Relaxed structures from a DFT study of Ni on Y's site in YAl3N4 (Cm)

They can include metastable forms and reference structures, such as a clean host or a free molecule. Learned potentials proposed many of the starting structures, and made any amorphous part.

A periodic cell (Al27N36NiY8, charge -1, atomic moments summing to 1.8 μB), relaxed in r2SCAN:
72
Lattice="0 -9.8123 0 9.1326 0 5.0285 -8.6343 -4.9061 5.0669" pbc="T T T"
N 0.124 -8.355 1.272
N 0.141 -4.905 1.272
N 0.124 -1.456 1.271
Al 1.808 -8.25 2.048
Al 1.808 -1.561 2.047
Al 1.828 -4.906 2.06
Al -1.319 -8.237 2.406
Al -1.318 -4.905 2.412
Al -1.319 -1.573 2.405
N -1.196 -6.559 3.393
N 4.722 -4.907 3.418
N -1.195 -3.25 3.391
N 4.751 -1.623 3.448
N -1.235 -9.812 3.48
N 4.75 -8.192 3.45
N 1.29 -8.185 3.941
N 1.283 -4.904 3.938
N 1.291 -1.625 3.941
N -4.651 -9.81 3.967
N -4.638 -6.531 3.98
N -4.638 -3.276 3.979
Al -5.533 -11.454 4.479
Al 0.391 -9.812 4.474
Al -5.532 -8.168 4.48
Al 6.38 -8.208 4.474
Al 0.402 -6.55 4.451
Al -5.576 -4.905 4.517
Al 6.352 -4.905 4.452
Al 0.402 -3.259 4.45
Al 6.381 -1.603 4.473
Y 3.223 -8.175 5.036
Y -2.681 -6.528 5.039
Y 3.216 -4.908 5.031
Y -2.682 -3.286 5.038
Y 3.225 -1.634 5.036
Y -8.618 -11.548 5.072
Y -2.732 -9.813 5.068
Y -8.616 -8.075 5.073
N -2.569 -11.469 6.394
N 3.34 -9.811 6.378
N -2.567 -8.159 6.394
N 3.344 -6.528 6.395
N -2.522 -4.907 6.416
N 3.343 -3.284 6.393
N -5.842 -11.466 6.522
N 0.095 -9.812 6.51
N -5.841 -8.158 6.523
N 6.011 -8.182 6.507
N 0.11 -6.541 6.498
N 6.021 -4.903 6.493
N 0.109 -3.269 6.499
N 6.011 -1.626 6.505
N -5.76 -4.905 6.551
Al -0.859 -11.454 7.141
Al 5.046 -9.81 7.125
Al -0.857 -8.169 7.142
Al 5.056 -6.533 7.131
Al 5.054 -3.274 7.13
Al -0.815 -4.906 7.202
Al -4.043 -11.471 7.515
Al 1.861 -9.811 7.506
Al -4.041 -8.155 7.514
Al 1.855 -6.521 7.518
Al -4.022 -4.906 7.512
Al 1.853 -3.289 7.518
N 1.997 -11.449 8.472
N 1.997 -8.174 8.474
N 1.907 -4.905 8.537
N -1.414 -11.451 9.009
N -1.412 -8.172 9.01
N -1.3 -4.904 9.069
Ni 0.52 -4.905 10.031

A periodic cell (Al27N36NiY8, charge +1, atomic moments summing to 1.7 μB), relaxed in r2SCAN:
72
Lattice="0 -9.8123 0 9.1326 0 5.0285 -8.6343 -4.9061 5.0669" pbc="T T T"
Y 0.025 -6.659 0.02
Y 0.03 -3.147 0.017
N 0.126 -8.5 1.246
N 0.146 -4.903 1.242
N 0.136 -1.307 1.245
Al 1.88 -8.262 2.064
Al 1.837 -4.903 2.051
Al 1.883 -1.545 2.064
Al -1.376 -11.364 2.415
Al -1.382 -8.26 2.415
Al -1.332 -4.906 2.371
N -1.165 -6.579 3.323
N -1.163 -3.233 3.325
N 4.722 -4.907 3.41
N -1.236 -9.813 3.478
N 4.764 -8.195 3.464
N 4.763 -1.62 3.464
N 1.3 -8.191 3.908
N 1.292 -4.903 3.917
N 1.298 -1.617 3.907
N -4.661 -9.81 3.971
N -4.639 -6.519 3.994
N -4.643 -3.288 3.992
Al 0.426 -6.548 4.421
Al 0.425 -3.259 4.422
Al -5.534 -11.456 4.482
Al 0.396 -9.809 4.473
Al -5.531 -8.165 4.481
Al 6.375 -8.178 4.489
Al 6.349 -4.901 4.45
Al 6.376 -1.625 4.488
Al -5.564 -4.905 4.551
Ni 9.107 -9.811 5.015
Y 3.224 -8.162 5.05
Y -2.649 -6.527 5.017
Y 3.218 -4.906 5.035
Y -2.654 -3.288 5.015
Y 3.221 -1.656 5.049
Y -2.737 -9.815 5.077
N -2.572 -11.484 6.389
N 3.322 -9.816 6.38
N -2.572 -8.144 6.39
N 3.314 -6.517 6.432
N -2.504 -4.907 6.418
N 3.314 -3.297 6.434
N -5.866 -11.48 6.518
N 0.09 -9.811 6.498
N 6 -8.18 6.5
N -5.866 -8.139 6.517
N 0.109 -6.547 6.479
N 6.007 -4.904 6.488
N 0.113 -3.263 6.482
N 6.004 -1.627 6.499
N -5.725 -4.902 6.561
Al -0.859 -11.45 7.137
Al 5.024 -9.812 7.129
Al -0.858 -8.172 7.136
Al 5.04 -6.525 7.142
Al 5.041 -3.283 7.141
Al -0.788 -4.904 7.153
Al -4.039 -11.475 7.519
Al 1.845 -9.817 7.505
Al -4.038 -8.152 7.519
Al 1.82 -6.542 7.527
Al -3.993 -4.907 7.523
Al 1.82 -3.278 7.531
N 1.971 -11.449 8.492
N 1.974 -8.184 8.488
N 1.836 -4.915 8.647
N -1.393 -11.443 9.017
N -1.39 -8.171 9.017
N -1.248 -4.898 9.075

A periodic cell (Al27N36NiY8, charge +1, atomic moments summing to 3.5 μB), relaxed in r2SCAN:
72
Lattice="0 -9.8123 0 9.1326 0 5.0285 -8.6343 -4.9061 5.0669" pbc="T T T"
N 0.126 -8.425 1.236
N 0.127 -1.381 1.236
N 0.139 -4.902 1.268
Al 1.865 -8.235 2.052
Al 1.835 -4.903 2.059
Al 1.865 -1.572 2.052
Al -1.369 -8.222 2.397
Al -1.338 -4.907 2.394
Al -1.367 -1.59 2.397
N -1.195 -9.812 3.414
N -1.191 -6.57 3.364
N 4.72 -4.909 3.416
N -1.19 -3.241 3.365
N 4.762 -8.191 3.46
N 4.763 -1.628 3.456
N 1.301 -8.18 3.906
N 1.288 -4.902 3.928
N 1.3 -1.626 3.908
N -4.629 -9.809 3.971
N -4.65 -6.517 3.996
N -4.65 -3.29 3.993
Al 0.414 -6.545 4.431
Al 0.414 -3.26 4.433
Al -5.521 -11.445 4.486
Al 0.418 -9.809 4.453
Al -5.521 -8.175 4.487
Al 6.374 -8.17 4.487
Al 6.345 -4.904 4.452
Al 6.374 -1.638 4.486
Al -5.572 -4.904 4.555
Y -2.684 -9.818 5.043
Y 3.225 -8.153 5.046
Y -2.672 -6.526 5.039
Y 3.217 -4.903 5.04
Y -2.676 -3.295 5.037
Y 3.227 -1.655 5.042
Y -8.602 -11.54 5.071
Y -8.604 -8.078 5.07
N -2.573 -11.468 6.384
N 3.331 -9.812 6.371
N -2.572 -8.168 6.383
N 3.313 -6.513 6.435
N -2.506 -4.909 6.443
N 3.313 -3.292 6.434
N -5.853 -11.468 6.517
N 0.092 -9.812 6.483
N -5.854 -8.151 6.517
N 6 -8.171 6.499
N 0.109 -6.547 6.496
N 6.006 -4.904 6.492
N 0.111 -3.264 6.498
N 6 -1.635 6.496
N -5.749 -4.903 6.563
Al -0.86 -11.449 7.135
Al 5.034 -9.809 7.122
Al -0.859 -8.177 7.134
Al 5.041 -6.523 7.146
Al 5.04 -3.285 7.144
Al -0.788 -4.905 7.165
Al -4.042 -11.466 7.514
Al 1.852 -9.815 7.492
Al -4.042 -8.165 7.512
Al 1.827 -6.545 7.538
Al -4.01 -4.908 7.53
Al 1.826 -3.271 7.538
N 1.991 -11.438 8.483
N 1.99 -8.193 8.484
N 1.837 -4.908 8.641
N -1.394 -11.441 9.011
N -1.395 -8.18 9.009
N -1.264 -4.904 9.097
Ni 0.462 -4.904 10.064

A periodic cell (Al27N36NiY8, charge +3), relaxed in r2SCAN:
72
Lattice="0 -9.8123 0 9.1326 0 5.0285 -8.6343 -4.9061 5.0669" pbc="T T T"
Y 0.074 -6.568 0.047
Y 0.032 -2.907 0.159
N 0.158 -4.769 1.236
N 0.222 -8.396 1.298
Al 1.847 -4.897 2.05
Al 1.923 -8.237 2.093
Al -1.322 -8.235 2.383
Al -1.322 -4.9 2.358
Al 2.548 -1.632 2.358
Al -1.724 -11.385 2.507
N -1.164 -6.564 3.338
N -1.173 -3.168 3.27
N -1.21 -9.86 3.377
N 4.537 -1.677 3.421
N 4.784 -8.197 3.484
N 4.761 -4.956 3.459
N 1.3 -8.197 3.923
N 1.28 -4.898 3.906
N 1.381 -1.625 3.852
N -4.607 -9.816 4.014
N -4.612 -6.563 4.012
N -4.582 -3.306 4.031
N 7.253 -3.287 4.01
N 7.183 -0.124 4.068
Al 0.455 -3.242 4.347
Al 0.432 -9.833 4.418
Al 0.432 -6.555 4.408
Al -5.493 -11.468 4.503
Al -5.516 -8.195 4.517
Al 6.38 -4.943 4.495
Al 6.19 -1.804 4.495
Al 6.326 -8.099 4.555
Al -5.463 -4.934 4.56
N 8.129 -0.628 4.886
Y -2.642 -6.567 5.043
Y 3.206 -4.943 5.041
Ni -8.183 -14.573 5.122
Y -2.661 -9.811 5.099
Y 3.209 -8.164 5.058
Y -2.607 -3.325 5.059
Y 3.18 -11.463 5.262
N -2.556 -11.498 6.39
N -2.517 -8.169 6.436
N 3.336 -6.546 6.448
N -5.836 -11.468 6.537
N 0.102 -9.837 6.496
N 3.292 -9.739 6.46
N -5.765 -8.192 6.533
N 6.026 -8.191 6.511
N 0.155 -6.563 6.519
N -2.459 -4.949 6.465
N 6.019 -4.929 6.513
N 3.301 -3.38 6.475
N 0.127 -3.277 6.482
N 5.835 -1.67 6.477
N -5.662 -4.897 6.563
Al -0.722 -4.935 7.038
Al -0.845 -11.466 7.155
Al 4.98 -9.753 7.176
Al -0.81 -8.196 7.184
Al 5.057 -6.544 7.163
Al 4.997 -3.375 7.188
Al -4.026 -11.479 7.518
Al -3.987 -8.279 7.521
Al -3.937 -4.865 7.542
Al 1.814 -9.79 7.572
Al 1.87 -6.569 7.561
Al 1.824 -3.288 7.567
N 2.01 -11.458 8.498
N 1.92 -8.172 8.608
N 1.958 -4.921 8.629
N -1.356 -11.48 9.04

A periodic cell (Al27N36NiY8, charge -3), relaxed in r2SCAN:
72
Lattice="0 -9.8123 0 9.1326 0 5.0285 -8.6343 -4.9061 5.0669" pbc="T T T"
N 0.151 -4.919 1.225
N 0.154 -1.438 1.249
N 0.295 -8.309 1.406
Al 1.829 -4.918 2.024
Al 1.808 -1.526 2.018
Al 1.939 -8.241 2.09
Al -1.304 -8.29 2.31
Al -1.295 -11.339 2.351
Al -1.289 -4.914 2.385
N 4.83 -8.194 3.442
N -1.175 -6.57 3.367
N 4.721 -4.905 3.422
N -1.188 -3.246 3.359
N 4.734 -1.663 3.436
N -1.206 -9.804 3.492
N 1.282 -4.903 3.908
N 1.298 -1.62 3.932
N -4.653 -9.817 3.972
N 1.39 -8.18 4.002
N -4.644 -6.525 3.99
N -4.641 -3.276 3.976
Al 0.427 -6.573 4.426
Al 6.358 -4.905 4.443
Al 0.402 -3.253 4.419
Al -5.532 -11.46 4.49
Al 0.427 -9.792 4.464
Al -5.531 -8.165 4.472
Al 6.541 -8.248 4.495
Al -5.636 -4.904 4.522
Al 6.374 -1.643 4.456
Y -2.72 -9.817 5.044
Y -2.668 -6.556 4.997
Y 3.201 -4.903 5.022
Y -2.675 -3.291 5.001
Y 3.219 -1.639 5.026
Y 3.34 -8.171 5.061
Y -8.605 -8.024 5.06
Ni 8.546 -9.478 5.213
N -2.503 -4.927 6.345
N -2.544 -11.471 6.357
N 3.337 -9.83 6.382
N -2.567 -8.174 6.387
N 3.343 -6.509 6.384
N 3.342 -3.276 6.38
N -5.764 -11.449 6.534
N 0.109 -9.81 6.503
N -5.833 -8.165 6.501
N 0.118 -6.565 6.467
N 6.019 -4.901 6.496
N 0.113 -3.27 6.47
N 5.993 -1.635 6.505
N 5.926 -8.162 6.564
N -5.682 -4.913 6.569
Al -0.846 -11.448 7.125
Al 5.037 -9.815 7.133
Al -0.856 -8.175 7.137
Al 5.036 -6.521 7.147
Al 5.045 -3.27 7.13
Al -0.798 -4.935 7.164
Al -3.98 -11.474 7.526
Al 1.863 -9.818 7.508
Al -4.056 -8.172 7.495
Al 1.859 -6.498 7.524
Al -3.942 -4.92 7.52
Al 1.853 -3.321 7.541
N 2.008 -11.453 8.471
N 2.012 -8.173 8.454
N 1.945 -4.913 8.497
N -1.421 -5.017 8.928
N -1.428 -11.4 8.957
N -1.41 -8.19 9.002
Y 0.495 -11.666 10.081

A periodic cell (Al27N36NiY8, charge -2, atomic moments summing to 0.9 μB), relaxed in r2SCAN:
72
Lattice="0 -9.8123 0 9.1326 0 5.0285 -8.6343 -4.9061 5.0669" pbc="T T T"
N 0.157 -4.907 1.228
N 0.191 -8.35 1.31
N 0.188 -1.457 1.305
Al 1.853 -8.261 2.049
Al 1.837 -4.906 2.031
Al 1.851 -1.548 2.046
Al -1.298 -8.265 2.376
Al -1.292 -4.907 2.387
Al -1.298 -1.544 2.376
N 4.752 -8.18 3.433
N -1.178 -6.561 3.372
N 4.734 -4.907 3.419
N -1.179 -3.249 3.368
N 4.754 -1.634 3.433
N -1.22 -9.811 3.498
N 1.29 -4.904 3.912
N -4.64 -9.809 3.961
N 1.321 -8.187 3.955
N -4.631 -6.531 3.972
N -4.631 -3.277 3.97
N 1.32 -1.624 3.952
Al 0.418 -6.556 4.432
Al 6.368 -4.907 4.449
Al 0.416 -3.253 4.43
Al -5.519 -11.457 4.471
Al 0.414 -9.812 4.473
Al -5.521 -8.164 4.471
Al 6.379 -8.206 4.465
Al -5.624 -4.906 4.508
Al 6.383 -1.607 4.464
Y 3.249 -8.173 5.038
Y -2.671 -6.534 5.011
Y 3.214 -4.908 5.024
Y -2.671 -3.279 5.009
Y 3.247 -1.635 5.038
Y -8.594 -11.607 5.063
Y -2.726 -9.817 5.066
Y -8.593 -8.016 5.063
Ni 8.651 -9.806 5.19
N -2.555 -11.471 6.386
N 3.351 -9.811 6.379
N -2.555 -8.159 6.387
N 3.357 -6.528 6.38
N -2.51 -4.907 6.368
N 3.356 -3.282 6.38
N -5.813 -11.459 6.513
N 0.107 -9.812 6.513
N -5.813 -8.164 6.513
N 6.003 -8.174 6.506
N 0.116 -6.548 6.478
N 6.032 -4.903 6.488
N 0.117 -3.262 6.477
N 6.005 -1.634 6.501
N -5.712 -4.905 6.556
Al -0.847 -11.456 7.137
Al 5.056 -9.811 7.121
Al -0.846 -8.169 7.138
Al 5.059 -6.531 7.127
Al 5.058 -3.275 7.126
Al -0.797 -4.906 7.16
Al -4.03 -11.464 7.506
Al 1.873 -9.811 7.506
Al -4.031 -8.162 7.507
Al 1.871 -6.495 7.525
Al -3.982 -4.906 7.502
Al 1.87 -3.314 7.526
N 2.014 -11.451 8.462
N 2.013 -8.171 8.46
N 1.941 -4.904 8.499
N -1.407 -11.451 9.004
N -1.406 -8.175 9.005
N -1.405 -4.906 8.965

A periodic cell (Al27N36NiY8, atomic moments summing to 2.6 μB), relaxed in r2SCAN:
72
Lattice="0 -9.8123 0 9.1326 0 5.0285 -8.6343 -4.9061 5.0669" pbc="T T T"
N 0.133 -8.396 1.241
N 0.135 -1.414 1.24
N 0.147 -4.905 1.272
Al 1.846 -8.243 2.045
Al 1.847 -1.564 2.044
Al 1.84 -4.904 2.056
Al -1.343 -8.237 2.405
Al -1.327 -4.908 2.399
Al -1.341 -1.576 2.405
N -1.188 -6.569 3.369
N 4.717 -4.909 3.417
N -1.187 -3.246 3.368
N -1.223 -9.813 3.458
N 4.763 -8.192 3.461
N 4.762 -1.625 3.46
N 1.293 -8.184 3.913
N 1.286 -4.903 3.928
N 1.292 -1.623 3.913
N -4.647 -9.809 3.962
N -4.646 -6.518 3.989
N -4.646 -3.288 3.988
Al 0.411 -6.546 4.437
Al 0.41 -3.26 4.437
Al -5.526 -11.452 4.482
Al 0.398 -9.81 4.462
Al -5.526 -8.168 4.482
Al 6.383 -8.189 4.485
Al -5.585 -4.904 4.546
Al 6.341 -4.903 4.451
Al 6.382 -1.617 4.485
Ni 9.105 -9.812 5.026
Y 3.22 -8.157 5.039
Y -2.674 -6.525 5.033
Y 3.213 -4.905 5.038
Y -2.674 -3.292 5.032
Y 3.22 -1.655 5.039
Y -8.614 -11.537 5.063
Y -2.72 -9.812 5.056
Y -8.614 -8.085 5.063
N -2.571 -11.469 6.386
N 3.335 -9.813 6.367
N -2.57 -8.158 6.388
N 3.321 -6.518 6.425
N -2.51 -4.908 6.429
N 3.322 -3.293 6.425
N -5.843 -11.469 6.52
N 0.097 -9.811 6.497
N -5.843 -8.151 6.52
N 6.008 -8.175 6.502
N 0.111 -6.547 6.493
N 6.013 -4.904 6.492
N 0.112 -3.262 6.493
N 6.01 -1.632 6.501
N -5.743 -4.903 6.562
Al -0.86 -11.449 7.134
Al 5.041 -9.81 7.12
Al -0.859 -8.174 7.133
Al 5.046 -6.528 7.14
Al 5.047 -3.279 7.139
Al -0.796 -4.904 7.175
Al -4.04 -11.47 7.516
Al 1.861 -9.815 7.498
Al -4.04 -8.159 7.516
Al 1.832 -6.531 7.539
Al -4.008 -4.908 7.524
Al 1.833 -3.284 7.539
N 1.994 -11.444 8.48
N 1.994 -8.185 8.479
N 1.846 -4.908 8.625
N -1.409 -11.442 9.007
N -1.408 -8.176 9.007
N -1.268 -4.902 9.075

A periodic cell (Al27N36NiY8, charge +2, atomic moments summing to 0.9 μB), relaxed in r2SCAN:
72
Lattice="0 -9.8123 0 9.1326 0 5.0285 -8.6343 -4.9061 5.0669" pbc="T T T"
Y 0.028 -6.638 0.019
N 0.117 -8.509 1.229
N 0.115 -1.301 1.23
N 0.144 -4.902 1.251
Al 1.896 -8.263 2.068
Al 1.836 -4.904 2.061
Al 1.896 -1.548 2.068
Al -1.4 -11.364 2.423
Al -1.399 -8.257 2.419
Al -1.34 -4.903 2.37
N -1.17 -6.582 3.317
N -1.174 -3.226 3.322
N 4.721 -4.907 3.41
N -1.24 -9.809 3.468
N 4.777 -8.201 3.473
N 4.777 -1.613 3.47
N 1.3 -8.194 3.893
N 1.292 -4.904 3.922
N 1.297 -1.618 3.893
N -4.66 -9.809 3.974
N -4.645 -6.515 3.999
N -4.648 -3.293 4
Al 0.424 -6.551 4.411
Al 0.422 -3.259 4.411
Al -5.536 -11.454 4.481
Al 0.394 -9.812 4.466
Al -5.535 -8.166 4.48
Al 6.378 -8.148 4.501
Al 6.349 -4.905 4.452
Al 6.378 -1.665 4.5
Al -5.544 -4.905 4.57
Y -2.649 -6.519 5.028
Y 3.221 -4.906 5.04
Y -2.652 -3.294 5.031
Y 3.222 -1.656 5.05
Y -2.736 -9.815 5.081
Y 3.219 -8.154 5.053
Y -8.603 -8.075 5.081
N -2.572 -11.485 6.39
N 3.317 -9.814 6.374
N -2.571 -8.141 6.388
N 3.306 -6.51 6.44
N -2.483 -4.909 6.45
N 3.304 -3.298 6.443
N -5.871 -11.486 6.518
N 0.09 -9.812 6.487
N 5.997 -8.181 6.497
N -5.873 -8.136 6.517
N 0.114 -6.552 6.466
N 6.001 -4.903 6.489
N 0.115 -3.26 6.469
N 5.998 -1.629 6.496
N -5.726 -4.905 6.561
Al -0.857 -11.447 7.131
Al 5.014 -9.811 7.133
Al -0.856 -8.178 7.129
Al 5.036 -6.517 7.147
Al -0.751 -4.906 7.133
Al 5.035 -3.291 7.15
Al 1.802 -13.06 7.515
Al -4.034 -11.473 7.519
Al 1.839 -9.813 7.498
Al -4.032 -8.152 7.518
Al 1.803 -6.563 7.511
Al -3.989 -4.906 7.53
N 1.966 -11.441 8.492
N 1.968 -8.183 8.487
N 1.788 -4.908 8.649
N -1.385 -11.44 9.014
N -1.384 -8.183 9.014
N -1.167 -4.906 9.079
Ni 0.496 -4.908 10.086

A periodic cell (Al27N36NiY8, charge +4, atomic moments summing to 0.9 μB), relaxed in r2SCAN:
72
Lattice="0 -9.8123 0 9.1326 0 5.0285 -8.6343 -4.9061 5.0669" pbc="T T T"
Y 0.09 -6.571 0.078
Y 0.042 -2.891 0.154
N 0.153 -4.749 1.232
N 0.199 -8.432 1.345
Al 1.859 -4.883 2.032
Al 1.97 -8.228 2.072
Al 2.572 -1.621 2.345
Al -1.368 -8.227 2.412
Al -1.336 -4.901 2.357
Al -1.745 -11.419 2.563
N -1.188 -6.559 3.348
N -1.197 -3.2 3.309
N -1.231 -9.865 3.377
N 4.509 -1.677 3.436
N 4.772 -8.173 3.503
N 4.782 -4.95 3.451
N 1.36 -1.619 3.796
N 1.286 -8.212 3.866
N 1.289 -4.901 3.881
N -4.608 -9.815 4.015
N -4.61 -6.558 4.007
N -4.588 -3.309 4.031
N 7.256 -3.255 4.01
Al 0.439 -6.565 4.345
Al 0.461 -3.236 4.287
N 7.08 -9.902 4.401
Al 0.415 -9.841 4.38
Al -5.487 -11.465 4.497
Al -5.513 -8.193 4.512
Al -5.461 -4.936 4.541
Al 6.401 -4.926 4.491
Al 6.28 -7.998 4.594
Al 6.108 -1.874 4.56
N 8.114 -0.572 4.878
Y 3.219 -4.946 5.027
Ni -8.119 -14.511 5.126
Y -2.664 -9.818 5.106
Y 3.174 -8.182 5.055
Y -2.652 -6.542 5.066
Y -2.628 -3.336 5.089
Y 3.108 -11.468 5.261
N -2.541 -11.506 6.399
N -2.508 -8.154 6.428
N 3.355 -6.557 6.426
N 0.193 -3.244 6.436
N -5.833 -11.459 6.521
N 0.109 -9.832 6.488
N 3.29 -9.754 6.466
N -5.747 -8.186 6.523
N 6.015 -8.178 6.526
N 0.215 -6.594 6.457
N -5.616 -4.885 6.549
N 6.026 -4.927 6.504
N 3.322 -3.385 6.469
N 5.842 -1.69 6.506
N -2.361 -4.95 6.56
Al -0.564 -4.927 6.793
Al -0.822 -11.461 7.153
Al 4.975 -9.758 7.181
Al -0.801 -8.189 7.172
Al 5.057 -6.535 7.164
Al 5.004 -3.383 7.194
Al -4.022 -11.469 7.519
Al -3.979 -8.282 7.513
Al 1.9 -6.587 7.542
Al -3.894 -14.668 7.579
Al 1.81 -9.796 7.582
Al 1.86 -3.299 7.572
N 2.005 -11.469 8.509
N 1.918 -8.176 8.606
N 1.95 -4.958 8.602
N -1.329 -11.463 9.047

A periodic cell (Al27N36NiY8, charge +3), relaxed in r2SCAN:
72
Lattice="0 -9.8123 0 9.1326 0 5.0285 -8.6343 -4.9061 5.0669" pbc="T T T"
Y 0.037 -6.808 0.161
Y 0.039 -2.999 0.159
N 0.14 -4.904 1.14
N 0.157 -9.095 1.449
N 0.154 -0.698 1.442
Al 1.816 -4.905 2.023
Al 2.047 -8.307 2.127
Al 2.051 -1.504 2.128
Al -1.331 -4.903 2.306
Al -1.498 -11.301 2.504
Al -1.494 -8.318 2.503
N -1.127 -6.611 3.219
N -1.128 -3.194 3.22
N 4.757 -4.907 3.412
N 4.764 -8.22 3.474
N 4.763 -1.594 3.471
N -1.33 -9.81 3.612
N 1.302 -8.23 3.876
N 1.288 -4.906 3.873
N 1.301 -1.582 3.875
N -4.714 -9.81 3.998
N -4.638 -6.526 3.979
N -4.639 -3.284 3.98
Al 0.439 -6.562 4.366
Al 0.439 -3.25 4.365
Al -5.57 -11.472 4.473
Al 0.367 -9.812 4.539
Al -5.569 -8.151 4.472
Al 6.376 -8.164 4.475
Al -5.507 -4.906 4.532
Al 6.404 -4.905 4.471
Al 6.375 -1.649 4.473
Y -2.618 -6.552 4.981
Y 3.217 -4.907 5.022
Y -2.619 -3.267 4.984
Y 3.22 -11.438 5.082
Y 3.217 -8.189 5.081
Y -2.839 -9.815 5.201
N -2.485 -4.91 6.346
N -2.559 -11.528 6.428
N 3.267 -9.814 6.446
N -2.559 -8.103 6.427
N 0.113 -6.565 6.401
N 3.31 -6.527 6.417
N 3.306 -3.287 6.419
N 0.113 -3.249 6.402
N -5.907 -11.514 6.516
N 0.084 -9.813 6.53
N 5.997 -8.211 6.492
N -5.906 -8.108 6.516
N -5.644 -4.906 6.532
N 6.001 -4.904 6.483
N 5.995 -1.6 6.49
Al -0.758 -4.909 7.037
Al 5.03 -6.516 7.129
Al 5.028 -3.294 7.131
Al -0.839 -11.459 7.161
Al 4.974 -9.81 7.167
Al -0.838 -8.167 7.16
Al 1.784 -13.049 7.467
Al 1.787 -6.576 7.465
Al -3.926 -4.906 7.494
Al -4.01 -11.489 7.552
Al 1.788 -9.814 7.587
Al -4.009 -8.137 7.551
N 1.781 -4.908 8.504
N 1.889 -11.484 8.558
N 1.89 -8.144 8.555
N -1.187 -4.907 8.946
N -1.329 -11.47 9.067
N -1.328 -8.153 9.067
Ni 0.475 -4.911 9.792

A periodic cell (Al27N36NiY8, charge +3), relaxed in r2SCAN:
72
Lattice="0 -9.8123 0 9.1326 0 5.0285 -8.6343 -4.9061 5.0669" pbc="T T T"
Y 0.026 -6.588 0.073
Y 0.025 -2.903 0.18
N 0.146 -4.775 1.244
N 0.093 -8.454 1.287
Al 1.832 -8.281 2.06
Al 1.83 -4.904 2.054
Al -1.34 -4.891 2.362
Al 2.535 -1.62 2.366
Al -1.72 -11.364 2.531
Al -1.374 -8.23 2.45
N -1.183 -6.542 3.349
N -1.163 -3.156 3.257
N 4.547 -1.64 3.393
N -1.254 -9.858 3.457
N 4.751 -8.172 3.48
N 4.736 -4.935 3.459
N 1.257 -8.204 3.911
N 1.276 -4.9 3.914
N 1.388 -1.621 3.881
N -4.656 -9.825 4.019
N -4.636 -6.563 4.023
N 7.24 -6.534 3.989
N -4.61 -3.317 4.045
N 7.251 -3.236 4.031
N 7.192 -0.021 3.983
Al 0.455 -3.243 4.348
Al 0.41 -6.548 4.406
Al -5.532 -11.477 4.525
Al 0.406 -9.838 4.454
Al -5.543 -8.2 4.527
Al 6.325 -8.125 4.517
Al 6.36 -4.903 4.501
Al 6.271 -1.658 4.461
Al -5.392 -4.94 4.651
Y 3.183 -8.211 5.022
Y -2.645 -6.574 5.046
Y 3.196 -4.948 5.046
Y -2.593 -3.301 5.043
Y -2.725 -9.809 5.129
Y 3.242 -11.485 5.235
Ni 8.586 -9.713 5.19
N -2.586 -11.5 6.408
N 3.324 -6.586 6.425
N -2.511 -4.932 6.412
N -5.89 -11.488 6.532
N 0.086 -9.838 6.52
N 3.27 -9.773 6.457
N -5.786 -8.181 6.544
N -2.522 -8.163 6.454
N 6 -8.19 6.535
N 0.133 -6.557 6.529
N 5.996 -4.923 6.524
N 3.275 -3.395 6.503
N 0.088 -3.276 6.508
N 5.848 -1.642 6.49
N -5.686 -4.894 6.575
Al -0.883 -11.45 7.184
Al 4.961 -9.746 7.188
Al -0.828 -8.194 7.203
Al 5.041 -6.555 7.163
Al -0.816 -4.928 7.151
Al 4.989 -3.378 7.197
Al -3.95 -14.648 7.536
Al 1.765 -13.037 7.513
Al -4.061 -11.477 7.528
Al -3.986 -8.252 7.541
Al 1.836 -6.716 7.459
Al 1.794 -9.827 7.574
N 1.974 -11.483 8.522
N 1.902 -8.214 8.601
N 1.955 -4.976 8.612
N 1.279 -5.536 9.574

A periodic cell (Al27N36NiY8, charge -2, atomic moments summing to 1 μB), relaxed in r2SCAN:
72
Lattice="0 -9.8123 0 9.1326 0 5.0285 -8.6343 -4.9061 5.0669" pbc="T T T"
N 0.131 -4.885 1.245
N 0.148 -8.292 1.328
N 0.136 -1.444 1.268
Al 1.81 -4.892 2.037
Al 1.789 -1.541 2.036
Al 1.818 -8.23 2.052
Al -1.311 -8.217 2.406
Al -1.313 -4.889 2.396
Al -1.301 -1.556 2.382
N 4.743 -8.173 3.432
N -1.205 -6.535 3.397
N 4.702 -4.893 3.421
N -1.207 -3.238 3.387
N 4.726 -1.625 3.44
N -1.233 -9.799 3.478
N 1.283 -11.426 3.948
N 1.271 -4.894 3.924
N -4.647 -9.803 3.956
N 1.299 -8.172 3.961
N -4.642 -6.526 3.972
N -4.65 -3.273 3.977
Al 6.394 -8.21 4.447
Al 0.395 -6.541 4.45
Al 6.335 -4.893 4.448
Al 0.388 -3.249 4.441
Al -5.537 -11.446 4.473
Al 0.392 -9.798 4.472
Al -5.533 -8.163 4.469
Al -5.611 -4.906 4.517
Al 6.368 -1.601 4.459
Y 3.238 -8.162 5.03
Y -2.693 -6.527 5.032
Y 3.194 -4.902 5.035
Y -2.693 -3.275 5.024
Y 3.213 -1.64 5.039
Y -2.734 -9.805 5.055
N -2.577 -11.454 6.381
N 3.346 -9.805 6.366
N -2.58 -8.16 6.39
N 3.344 -6.526 6.386
N -2.538 -4.9 6.387
N 3.321 -3.28 6.403
N -5.832 -11.445 6.516
N 0.088 -9.805 6.509
N 6.016 -8.171 6.5
N -5.84 -8.149 6.506
N 0.098 -6.543 6.489
N 6.009 -4.895 6.491
N 0.09 -3.26 6.484
N 6.002 -1.622 6.499
N -5.751 -4.892 6.554
Al -0.871 -11.449 7.135
Al 5.053 -9.802 7.114
Al -0.872 -8.163 7.139
Al 5.052 -6.53 7.124
Al 5.038 -3.265 7.129
Al -0.832 -4.9 7.194
Al -4.048 -11.452 7.508
Al 1.866 -9.803 7.497
Al -4.063 -8.151 7.505
Al 1.849 -6.52 7.517
Al -4.019 -4.899 7.509
Al 1.82 -3.305 7.558
N 2.01 -11.43 8.456
N 2.004 -8.175 8.458
N 1.924 -4.933 8.513
N -1.443 -11.427 8.993
N -1.431 -8.169 9.002
N -1.392 -4.918 9.005
Ni 0.434 -14.489 9.922
Y 0.505 -11.58 10.064
Y 0.509 -8.007 10.086
